Relaxed point defects in YAlTe3 (Cmc21)

Each is one defect in a periodic cell, named by the atoms that it adds and removes. Nearby atoms may have rearranged, and its site needn't be the most stable one. Unless it was free, the lattice is the bulk crystal's, which may come from another functional.

One Te vacancy (Al12Te35Y12), relaxed in HSE06+D3(BJ):
59
Lattice="12.5869 0 0 -6.2934 10.9842 0 0 0 13.9675" pbc="T T T"
Te -4.223 9.748 0.029
Te 4.223 9.748 0.029
Te 4.256 2.106 0.102
Te 8.331 2.106 0.102
Te 0 9.767 0.055
Al -2.104 8.522 1.035
Al 2.104 8.522 1.035
Al 6.293 8.481 1.044
Y -2.029 3.55 1.38
Y 2.029 3.55 1.38
Y 6.293 3.659 1.625
Te 0 4.813 3.281
Te 4.043 4.84 3.292
Te 8.544 4.84 3.292
Te 2.059 1.256 3.413
Te 10.527 1.256 3.413
Te 6.293 1.304 3.557
Te -2.08 8.818 3.573
Te 2.08 8.818 3.573
Te 6.293 8.786 3.577
Al 0 2.481 4.499
Al 4.138 2.497 4.492
Al 8.449 2.497 4.492
Y -4.173 7.337 5.066
Y 0 7.307 5.079
Y 4.173 7.337 5.066
Te 6.293 6.101 6.876
Te 0 9.717 6.949
Te 0 2.203 7.038
Te 4.098 2.17 7.034
Te 8.489 2.17 7.034
Te -2.1 6.104 6.963
Te 2.1 6.104 6.963
Te -4.195 9.725 6.952
Te 4.195 9.725 6.952
Al -2.098 8.515 7.997
Al 2.098 8.515 7.997
Al 6.293 8.501 7.962
Y 6.293 3.536 8.491
Y 2.044 3.56 8.725
Y 10.543 3.56 8.725
Te 4.267 4.855 10.38
Te 8.319 4.855 10.38
Te 6.293 1.241 10.485
Te 0 4.933 10.486
Te 6.293 8.854 10.489
Te -2.148 8.975 10.517
Te 2.148 8.975 10.517
Te 1.928 1.443 10.88
Te 10.659 1.443 10.88
Al 4.217 2.496 11.535
Al 8.37 2.496 11.535
Y -4.19 7.411 12.001
Y 4.19 7.411 12.001
Y 0 7.519 11.961
Al 0 2.863 12.317
Te 6.293 6.14 13.846
Te -2.067 6.165 13.833
Te 2.067 6.165 13.833
